Relaxed point defects in BeGe20Si10N40 (Pm)

Each is one defect in a periodic cell, named by the atoms that it adds and removes. Nearby atoms may have rearranged, and its site needn't be the most stable one. Unless it was free, the lattice is the bulk crystal's, which may come from another functional.

One Si vacancy (Be3Ge60N120Si29), relaxed in r2SCAN:
212
Lattice="-11.7836 0 6.8731 -23.6457 0 -0.0387 -23.5672 -15.0039 13.7463" pbc="T T T"
N -21.117 -0.035 0.208
N -13.051 -0.003 0.21
Ge -17.893 -1.572 1.505
Ge -25.903 -1.517 1.584
Ge -10.094 -1.494 1.614
N -17.035 -0.08 2.06
N -19.552 -1.723 2.203
N -27.588 -1.519 2.281
N -22.595 -1.522 2.282
N -14.697 -1.52 2.341
N -6.836 -1.492 2.281
N -25.064 -0.019 2.319
N -11.762 -1.534 2.357
Si -23.386 -3.004 2.782
Si -15.472 -3.039 2.808
Si -7.607 -2.983 2.789
Si -23.308 -0.023 2.835
Si -15.51 -0.042 2.894
Si -19.709 -1.5 3.891
Si -27.864 -1.527 3.959
Si -12.056 -1.515 4.044
Be -25.348 -0.013 4.118
Be -9.497 -0.011 4.332
N -20.671 -2.92 4.442
N -23.744 -0.006 4.449
N -28.598 -3.025 4.469
N -23.616 -2.96 4.498
N -15.723 -3.02 4.508
N -12.81 -3.014 4.521
N -7.87 -2.987 4.497
N -28.629 -0.004 4.506
N -15.806 -0.009 4.541
N -12.873 -0.016 4.476
N -18.319 -4.449 4.739
N -26.211 -4.463 4.754
N -10.442 -4.475 4.755
N -26.282 -1.369 4.75
N -18.296 -1.384 4.776
N -10.482 -1.367 4.82
Ge -25.313 -2.914 5.21
Ge -17.43 -2.894 5.217
Ge -9.549 -2.928 5.238
Ge -30.048 -6.022 5.617
Ge -22.157 -5.952 5.627
Ge -14.27 -6.007 5.645
Ge -30.073 -3.03 5.584
Ge -14.291 -3.005 5.648
Ge -22.126 -2.906 5.585
Ge -30.218 -0.013 5.601
Ge -14.401 -0.01 5.624
Ge -26.872 -0.022 6.2
Ge -11.071 -0.061 6.368
N -30.039 -4.517 6.637
N -22.111 -4.427 6.628
N -29.983 -1.523 6.581
N -14.231 -4.507 6.677
N -14.199 -1.499 6.677
N -22.168 -1.416 6.666
N -32.959 -6.028 7.03
N -25.057 -6.015 7.039
N -32.975 -3.016 7.017
N -25.087 -2.981 7.044
N -17.145 -2.99 7.038
N -17.176 -5.982 7.061
Ge -32.917 -4.52 8.049
Ge -17.152 -1.45 8.003
Ge -32.921 -7.525 8.071
Ge -25.037 -7.515 8.08
Ge -17.156 -7.479 8.097
Ge -25.032 -4.512 8.059
Ge -17.144 -4.472 8.077
Ge -32.84 -1.546 8.084
Ge -24.997 -1.538 8.145
Ge -37.673 -7.506 8.475
Ge -29.786 -7.528 8.488
Ge -21.904 -7.479 8.494
Ge -37.665 -4.509 8.465
Ge -29.777 -4.531 8.464
Ge -21.897 -4.477 8.458
N -28.854 -6.03 8.948
N -28.785 -3.061 8.883
N -20.967 -2.983 8.941
N -36.762 -9.008 8.97
N -28.884 -9.041 8.976
N -20.99 -8.985 8.984
N -36.75 -6.008 8.954
N -20.984 -5.976 8.958
N -36.761 -3.003 8.967
N -39.358 -7.505 9.196
N -34.395 -7.514 9.194
N -31.474 -7.543 9.208
N -26.512 -7.534 9.199
N -23.59 -7.514 9.214
N -18.632 -7.492 9.221
N -31.466 -4.559 9.181
N -39.348 -4.514 9.181
N -34.393 -4.506 9.18
N -26.473 -4.538 9.212
N -23.581 -4.498 9.188
N -18.62 -4.488 9.204
Si -35.184 -9.007 9.675
Si -27.298 -9.03 9.684
Si -19.41 -8.992 9.705
Si -35.17 -6.005 9.661
Si -27.279 -6.027 9.678
Si -19.406 -5.984 9.682
Si -39.592 -10.516 10.935
Si -39.572 -7.514 10.911
Si -31.684 -7.458 10.925
Si -23.801 -7.522 10.932
Si -39.569 -4.512 10.892
Si -31.678 -4.46 10.897
Si -23.802 -4.509 10.911
Si -23.8 -10.533 10.958
Si -31.685 -10.429 10.971
N -40.398 -12.019 11.4
N -35.461 -12.039 11.398
N -27.47 -11.977 11.407
N -24.584 -12.026 11.429
N -19.647 -12.041 11.419
N -40.356 -9.011 11.406
N -35.401 -9.015 11.388
N -27.503 -9.005 11.399
N -24.575 -9.025 11.419
N -19.632 -9.019 11.42
N -32.472 -8.945 11.418
N -40.344 -6.012 11.385
N -35.391 -5.991 11.373
N -32.466 -5.959 11.384
N -27.502 -6.01 11.389
N -24.573 -6.014 11.398
N -19.63 -6.003 11.395
N -32.556 -11.831 11.523
N -30.095 -10.483 11.647
N -37.992 -7.516 11.624
N -30.104 -7.468 11.634
N -22.222 -7.53 11.648
N -38.024 -10.563 11.668
N -22.224 -10.585 11.687
Ge -37.149 -12.117 12.115
Ge -21.318 -9.052 12.14
Ge -37.091 -9.04 12.106
Ge -29.19 -8.975 12.126
Ge -37.08 -5.991 12.085
Ge -29.193 -5.952 12.105
Ge -21.319 -5.998 12.112
Ge -21.323 -12.136 12.167
Ge -29.136 -11.991 12.155
Ge -41.868 -12.037 12.542
Ge -41.835 -9.025 12.517
Ge -33.962 -8.968 12.527
Ge -26.057 -9.012 12.534
Ge -34.062 -11.974 12.567
Ge -26.049 -12.015 12.555
N -41.816 -7.518 13.536
N -33.929 -7.457 13.541
N -41.877 -13.545 13.593
N -33.962 -13.525 13.554
N -25.973 -13.532 13.564
N -41.817 -10.529 13.558
N -34.01 -10.461 13.581
N -26.016 -10.508 13.577
N -26.027 -7.506 13.557
N -28.903 -14.994 13.861
N -36.859 -12.052 13.942
N -44.73 -9.046 13.934
N -36.856 -9.023 13.931
N -44.696 -12.069 13.968
N -28.89 -11.955 13.964
N -28.956 -8.984 13.953
Ge -28.94 -13.53 14.876
Ge -44.724 -13.569 15.004
Ge -36.796 -13.497 15.045
Ge -44.723 -10.543 14.973
Ge -36.832 -10.522 14.96
Ge -28.933 -10.482 14.997
Ge -49.476 -13.516 15.345
Ge -41.551 -13.625 15.419
Ge -33.67 -13.477 15.386
Ge -49.471 -10.505 15.367
Ge -41.588 -10.55 15.387
Ge -33.705 -10.479 15.394
N -32.761 -11.983 15.846
N -40.698 -12.076 15.882
N -48.579 -12.017 15.863
N -32.836 -14.99 16.042
N -51.164 -13.489 16.036
N -46.238 -13.497 16.037
N -30.41 -13.484 16.032
N -38.299 -13.539 16.086
N -35.339 -13.479 16.128
N -43.277 -10.615 16.122
N -51.145 -10.49 16.102
N -46.204 -10.523 16.082
N -38.325 -10.54 16.057
N -35.39 -10.524 16.111
N -30.415 -10.492 16.11
N -43.349 -13.835 16.263
Si -31.119 -14.994 16.547
Si -46.999 -12.013 16.557
Si -39.083 -12.04 16.573
Si -31.179 -12.002 16.573
N -44.035 -14.861 17.417
Si -51.439 -13.498 17.713
Si -35.617 -13.523 17.818
N -31.453 -15.002 18.196
Ge -43.393 -13.343 18.157
N -49.86 -13.663 18.503
N -34.05 -13.678 18.599
N -41.742 -13.522 18.653
Be -40.94 -15.001 19.017
Ge -46.724 -14.983 19.838
